Relaxed surfaces of Pt6Cu4Ir5 (P-3m1)

Miller indices refer to the conventional cell with roughly a = 2.7 Å, c = 32.7 Å. A slab's termination, or an adsorbate's site, needn't be the most stable one. Unless it was free, the lattice is the bulk crystal's, which may come from another functional.

A (0001) slab (4 Cu, 5 Ir and 6 Pt atoms), relaxed in RPBE:
15
Lattice="2.7565 0 0 -1.3782 2.3872 0 0 0 45.2739" pbc="T T F"
Pt 0 1.591 7.163
Cu 0 0 9.315
Pt 1.378 0.796 11.496
Cu 0 1.591 13.672
Pt 0 0 15.851
Ir 1.378 0.796 18.193
Ir 0 1.591 20.396
Ir 0 0 22.637
Ir 1.378 0.796 24.878
Ir 0 1.591 27.081
Pt 0 0 29.423
Cu 1.378 0.796 31.602
Pt 0 1.591 33.778
Cu 0 0 35.959
Pt 1.378 0.796 38.111

A (0001) slab with H added as an adsorbate (28 Cu, 1 H, 35 Ir and 42 Pt atoms), relaxed in RPBE with the first 56 atoms held:
106
Lattice="-1.3782 7.1616 0 -6.8912 2.3872 0 0 0 45.2739" pbc="T T F"
Pt -2.756 1.591 5.913
Pt -6.891 3.979 5.913
Pt -4.135 3.979 5.913
Pt -1.378 3.979 5.913
Pt -5.513 6.366 5.913
Pt -2.756 6.366 5.913
Pt -6.891 8.753 5.913
Cu 0 0 8.065
Cu -4.135 2.387 8.065
Cu -1.378 2.387 8.065
Cu -5.513 4.774 8.065
Cu -2.756 4.774 8.065
Cu -6.891 7.162 8.065
Cu -4.135 7.162 8.065
Pt -1.378 0.796 10.246
Pt -5.513 3.183 10.246
Pt -2.756 3.183 10.246
Pt -6.891 5.57 10.246
Pt -4.135 5.57 10.246
Pt -1.378 5.57 10.246
Pt -5.513 7.957 10.246
Cu -2.756 1.591 12.422
Cu -6.891 3.979 12.422
Cu -4.135 3.979 12.422
Cu -1.378 3.979 12.422
Cu -5.513 6.366 12.422
Cu -2.756 6.366 12.422
Cu -6.891 8.753 12.422
Pt 0 0 14.601
Pt -4.135 2.387 14.601
Pt -1.378 2.387 14.601
Pt -5.513 4.774 14.601
Pt -2.756 4.774 14.601
Pt -6.891 7.162 14.601
Pt -4.135 7.162 14.601
Ir -1.378 0.796 16.943
Ir -5.513 3.183 16.943
Ir -2.756 3.183 16.943
Ir -6.891 5.57 16.943
Ir -4.135 5.57 16.943
Ir -1.378 5.57 16.943
Ir -5.513 7.957 16.943
Ir -2.756 1.591 19.146
Ir -6.891 3.979 19.146
Ir -4.135 3.979 19.146
Ir -1.378 3.979 19.146
Ir -5.513 6.366 19.146
Ir -2.756 6.366 19.146
Ir -6.891 8.753 19.146
Ir 0 0 21.387
Ir -4.135 2.387 21.387
Ir -1.378 2.387 21.387
Ir -5.513 4.774 21.387
Ir -2.756 4.774 21.387
Ir -6.891 7.162 21.387
Ir -4.135 7.162 21.387
Ir -1.378 0.796 23.627
Ir -5.513 3.183 23.627
Ir -2.756 3.183 23.627
Ir -6.891 5.57 23.627
Ir -4.135 5.57 23.627
Ir -1.378 5.57 23.628
Ir -5.513 7.957 23.627
Ir -2.756 1.591 25.828
Ir -6.891 3.979 25.828
Ir -4.135 3.979 25.828
Ir -1.378 3.979 25.828
Ir -5.513 6.366 25.828
Ir -2.757 6.366 25.828
Ir -6.891 8.753 25.828
Pt 0 0 28.168
Pt -4.135 2.387 28.168
Pt -1.378 2.388 28.168
Pt -5.513 4.774 28.167
Pt -2.756 4.774 28.168
Pt -6.891 7.162 28.168
Pt -4.134 7.161 28.168
Cu -1.382 0.798 30.343
Cu -5.515 3.183 30.341
Cu -2.757 3.179 30.343
Cu -6.89 5.572 30.341
Cu -4.134 5.568 30.341
Cu -1.378 5.57 30.343
Cu -5.509 7.959 30.343
Pt -2.756 1.591 32.535
Pt -6.893 3.979 32.519
Pt -4.134 3.977 32.519
Pt -1.379 3.977 32.52
Pt -5.511 6.367 32.519
Pt -2.758 6.367 32.52
Pt -6.889 8.753 32.52
Cu -6.888 2.388 34.693
Cu -4.129 2.385 34.72
Cu -1.383 2.384 34.72
Cu -5.513 4.774 34.688
Cu -2.759 4.777 34.693
Cu -6.892 7.158 34.693
Cu -4.136 7.167 34.72
Pt -5.532 3.194 36.837
Pt -4.135 5.548 36.837
Pt -6.872 5.581 36.837
Pt -1.378 5.57 36.826
Pt -1.343 0.776 36.887
Pt -2.757 3.223 36.887
Pt -5.548 7.937 36.887
H -2.756 1.591 37.743

A (0001) slab with H added as an adsorbate (28 Cu, 1 H, 35 Ir and 42 Pt atoms), relaxed in RPBE with the first 56 atoms held:
106
Lattice="-1.3782 7.1616 0 -6.8912 2.3872 0 0 0 45.2739" pbc="T T F"
Pt -2.756 1.591 5.913
Pt -6.891 3.979 5.913
Pt -4.135 3.979 5.913
Pt -1.378 3.979 5.913
Pt -5.513 6.366 5.913
Pt -2.756 6.366 5.913
Pt -6.891 8.753 5.913
Cu 0 0 8.065
Cu -4.135 2.387 8.065
Cu -1.378 2.387 8.065
Cu -5.513 4.774 8.065
Cu -2.756 4.774 8.065
Cu -6.891 7.162 8.065
Cu -4.135 7.162 8.065
Pt -1.378 0.796 10.246
Pt -5.513 3.183 10.246
Pt -2.756 3.183 10.246
Pt -6.891 5.57 10.246
Pt -4.135 5.57 10.246
Pt -1.378 5.57 10.246
Pt -5.513 7.957 10.246
Cu -2.756 1.591 12.422
Cu -6.891 3.979 12.422
Cu -4.135 3.979 12.422
Cu -1.378 3.979 12.422
Cu -5.513 6.366 12.422
Cu -2.756 6.366 12.422
Cu -6.891 8.753 12.422
Pt 0 0 14.601
Pt -4.135 2.387 14.601
Pt -1.378 2.387 14.601
Pt -5.513 4.774 14.601
Pt -2.756 4.774 14.601
Pt -6.891 7.162 14.601
Pt -4.135 7.162 14.601
Ir -1.378 0.796 16.943
Ir -5.513 3.183 16.943
Ir -2.756 3.183 16.943
Ir -6.891 5.57 16.943
Ir -4.135 5.57 16.943
Ir -1.378 5.57 16.943
Ir -5.513 7.957 16.943
Ir -2.756 1.591 19.146
Ir -6.891 3.979 19.146
Ir -4.135 3.979 19.146
Ir -1.378 3.979 19.146
Ir -5.513 6.366 19.146
Ir -2.756 6.366 19.146
Ir -6.891 8.753 19.146
Ir 0 0 21.387
Ir -4.135 2.387 21.387
Ir -1.378 2.387 21.387
Ir -5.513 4.774 21.387
Ir -2.756 4.774 21.387
Ir -6.891 7.162 21.387
Ir -4.135 7.162 21.387
Ir -1.378 0.796 23.629
Ir -5.513 3.183 23.629
Ir -2.756 3.183 23.629
Ir -6.891 5.57 23.629
Ir -4.135 5.57 23.629
Ir -1.378 5.57 23.629
Ir -5.513 7.957 23.629
Ir -2.757 1.592 25.831
Ir -6.891 3.978 25.83
Ir -4.135 3.979 25.831
Ir -1.378 3.979 25.831
Ir -5.513 6.366 25.831
Ir -2.756 6.366 25.83
Ir -6.892 8.753 25.83
Pt 0 0 28.172
Pt -4.135 2.388 28.172
Pt -1.378 2.387 28.172
Pt -5.513 4.775 28.173
Pt -2.756 4.774 28.172
Pt -6.891 7.161 28.173
Pt -4.135 7.162 28.173
Cu -2.756 3.183 30.349
Cu -1.377 0.794 30.352
Cu -5.515 3.183 30.352
Cu -6.893 5.565 30.35
Cu -4.13 5.571 30.35
Cu -1.378 5.572 30.352
Cu -5.516 7.961 30.35
Pt -2.756 1.592 32.532
Pt -6.892 3.977 32.541
Pt -4.135 3.978 32.532
Pt -1.378 3.979 32.532
Pt -5.513 6.366 32.527
Pt -2.755 6.367 32.541
Pt -6.893 8.754 32.541
Cu -4.136 2.386 34.718
Cu -1.377 2.386 34.718
Cu -5.516 4.772 34.713
Cu -2.757 4.776 34.718
Cu -6.892 7.166 34.713
Cu -4.131 7.16 34.713
Cu 0 0 34.754
Pt -1.413 0.813 36.912
Pt -5.481 3.204 36.912
Pt -2.756 3.183 36.856
Pt -1.376 5.532 36.912
Pt -6.891 5.591 36.853
Pt -4.153 5.56 36.853
Pt -5.495 7.947 36.853
H 0 0 37.775

A (0001) slab with H added as an adsorbate (28 Cu, 1 H, 35 Ir and 42 Pt atoms), relaxed in RPBE with the first 56 atoms held:
106
Lattice="-1.3782 7.1616 0 -6.8912 2.3872 0 0 0 45.2739" pbc="T T F"
Pt -2.756 1.591 5.913
Pt -6.891 3.979 5.913
Pt -4.135 3.979 5.913
Pt -1.378 3.979 5.913
Pt -5.513 6.366 5.913
Pt -2.756 6.366 5.913
Pt -6.891 8.753 5.913
Cu 0 0 8.065
Cu -4.135 2.387 8.065
Cu -1.378 2.387 8.065
Cu -5.513 4.774 8.065
Cu -2.756 4.774 8.065
Cu -6.891 7.162 8.065
Cu -4.135 7.162 8.065
Pt -1.378 0.796 10.246
Pt -5.513 3.183 10.246
Pt -2.756 3.183 10.246
Pt -6.891 5.57 10.246
Pt -4.135 5.57 10.246
Pt -1.378 5.57 10.246
Pt -5.513 7.957 10.246
Cu -2.756 1.591 12.422
Cu -6.891 3.979 12.422
Cu -4.135 3.979 12.422
Cu -1.378 3.979 12.422
Cu -5.513 6.366 12.422
Cu -2.756 6.366 12.422
Cu -6.891 8.753 12.422
Pt 0 0 14.601
Pt -4.135 2.387 14.601
Pt -1.378 2.387 14.601
Pt -5.513 4.774 14.601
Pt -2.756 4.774 14.601
Pt -6.891 7.162 14.601
Pt -4.135 7.162 14.601
Ir -1.378 0.796 16.943
Ir -5.513 3.183 16.943
Ir -2.756 3.183 16.943
Ir -6.891 5.57 16.943
Ir -4.135 5.57 16.943
Ir -1.378 5.57 16.943
Ir -5.513 7.957 16.943
Ir -2.756 1.591 19.146
Ir -6.891 3.979 19.146
Ir -4.135 3.979 19.146
Ir -1.378 3.979 19.146
Ir -5.513 6.366 19.146
Ir -2.756 6.366 19.146
Ir -6.891 8.753 19.146
Ir 0 0 21.387
Ir -4.135 2.387 21.387
Ir -1.378 2.387 21.387
Ir -5.513 4.774 21.387
Ir -2.756 4.774 21.387
Ir -6.891 7.162 21.387
Ir -4.135 7.162 21.387
Ir -1.378 0.796 23.627
Ir -5.513 3.183 23.625
Ir -2.756 3.183 23.626
Ir -6.892 5.57 23.626
Ir -4.135 5.57 23.627
Ir -1.378 5.57 23.626
Ir -5.513 7.957 23.627
Ir -2.757 1.591 25.826
Ir -6.891 3.979 25.826
Ir -4.135 3.978 25.826
Ir -1.378 3.979 25.827
Ir -5.513 6.366 25.826
Ir -2.756 6.366 25.826
Ir -6.892 8.753 25.826
Pt 0.001 0 28.163
Pt -4.135 2.388 28.163
Pt -1.379 2.387 28.165
Pt -5.514 4.774 28.163
Pt -2.756 4.775 28.165
Pt -6.891 7.161 28.165
Pt -4.135 7.162 28.169
Cu -1.372 0.798 30.336
Cu -5.513 3.183 30.34
Cu -2.761 3.186 30.336
Cu -6.892 5.565 30.336
Cu -4.136 5.564 30.336
Cu -1.374 5.573 30.336
Cu -5.518 7.961 30.336
Pt -2.757 1.591 32.508
Pt -6.891 3.978 32.524
Pt -4.135 3.979 32.524
Pt -1.378 3.979 32.507
Pt -5.513 6.366 32.508
Pt -2.757 6.366 32.508
Pt -6.891 8.753 32.524
Cu -6.88 2.393 34.703
Cu -4.145 2.394 34.703
Cu -1.381 2.388 34.688
Cu -5.514 4.762 34.703
Cu -2.755 4.777 34.688
Cu -6.89 7.159 34.688
Cu -4.135 7.162 34.683
Pt -1.383 0.789 36.825
Pt -2.751 3.188 36.826
Pt -6.898 5.572 36.826
Pt -4.138 5.578 36.825
Pt -1.376 5.563 36.826
Pt -5.505 7.957 36.825
Pt -5.513 3.183 36.989
H -5.513 3.183 38.542

A (0001) slab with O2H added as an adsorbate (28 Cu, 1 H, 35 Ir, 2 O and 42 Pt atoms), relaxed in RPBE with the first 56 atoms held:
108
Lattice="-1.3782 7.1616 0 -6.8912 2.3872 0 0 0 45.2739" pbc="T T F"
Pt -2.756 1.591 5.913
Pt -6.891 3.979 5.913
Pt -4.135 3.979 5.913
Pt -1.378 3.979 5.913
Pt -5.513 6.366 5.913
Pt -2.756 6.366 5.913
Pt -6.891 8.753 5.913
Cu 0 0 8.065
Cu -4.135 2.387 8.065
Cu -1.378 2.387 8.065
Cu -5.513 4.774 8.065
Cu -2.756 4.774 8.065
Cu -6.891 7.162 8.065
Cu -4.135 7.162 8.065
Pt -1.378 0.796 10.246
Pt -5.513 3.183 10.246
Pt -2.756 3.183 10.246
Pt -6.891 5.57 10.246
Pt -4.135 5.57 10.246
Pt -1.378 5.57 10.246
Pt -5.513 7.957 10.246
Cu -2.756 1.591 12.422
Cu -6.891 3.979 12.422
Cu -4.135 3.979 12.422
Cu -1.378 3.979 12.422
Cu -5.513 6.366 12.422
Cu -2.756 6.366 12.422
Cu -6.891 8.753 12.422
Pt 0 0 14.601
Pt -4.135 2.387 14.601
Pt -1.378 2.387 14.601
Pt -5.513 4.774 14.601
Pt -2.756 4.774 14.601
Pt -6.891 7.162 14.601
Pt -4.135 7.162 14.601
Ir -1.378 0.796 16.943
Ir -5.513 3.183 16.943
Ir -2.756 3.183 16.943
Ir -6.891 5.57 16.943
Ir -4.135 5.57 16.943
Ir -1.378 5.57 16.943
Ir -5.513 7.957 16.943
Ir -2.756 1.591 19.146
Ir -6.891 3.979 19.146
Ir -4.135 3.979 19.146
Ir -1.378 3.979 19.146
Ir -5.513 6.366 19.146
Ir -2.756 6.366 19.146
Ir -6.891 8.753 19.146
Ir 0 0 21.387
Ir -4.135 2.387 21.387
Ir -1.378 2.387 21.387
Ir -5.513 4.774 21.387
Ir -2.756 4.774 21.387
Ir -6.891 7.162 21.387
Ir -4.135 7.162 21.387
Ir -1.378 0.796 23.628
Ir -5.513 3.183 23.626
Ir -2.756 3.183 23.627
Ir -6.892 5.57 23.627
Ir -4.135 5.57 23.628
Ir -1.378 5.57 23.627
Ir -5.513 7.957 23.628
Ir -2.757 1.591 25.828
Ir -6.891 3.979 25.827
Ir -4.134 3.979 25.827
Ir -1.378 3.979 25.829
Ir -5.513 6.366 25.828
Ir -2.757 6.366 25.828
Ir -6.892 8.753 25.827
Pt 0 0 28.167
Pt -4.135 2.388 28.167
Pt -1.379 2.388 28.168
Pt -5.513 4.774 28.167
Pt -2.756 4.775 28.169
Pt -6.891 7.161 28.169
Pt -4.135 7.162 28.173
Cu -1.376 0.8 30.343
Cu -5.514 3.184 30.343
Cu -2.761 3.184 30.341
Cu -6.89 5.566 30.342
Cu -4.135 5.568 30.343
Cu -1.376 5.574 30.341
Cu -5.517 7.959 30.343
Pt -2.764 1.595 32.522
Pt -6.892 3.979 32.529
Pt -4.137 3.98 32.527
Pt -1.38 3.981 32.512
Pt -5.514 6.362 32.524
Pt -2.754 6.372 32.521
Pt -6.892 8.756 32.527
Cu -6.856 2.409 34.727
Cu -4.175 2.414 34.73
Cu -1.386 2.387 34.685
Cu -5.513 4.729 34.729
Cu -2.758 4.784 34.686
Cu -6.888 7.165 34.687
Cu -4.136 7.163 34.681
Pt -1.392 0.789 36.82
Pt -2.746 3.196 36.818
Pt -6.909 5.578 36.821
Pt -4.137 5.586 36.822
Pt -1.376 5.557 36.823
Pt -5.499 7.951 36.821
Pt -5.51 3.187 37.041
O -5.593 3.008 39.072
O -5.035 4.11 39.779
H -5.816 4.693 39.9
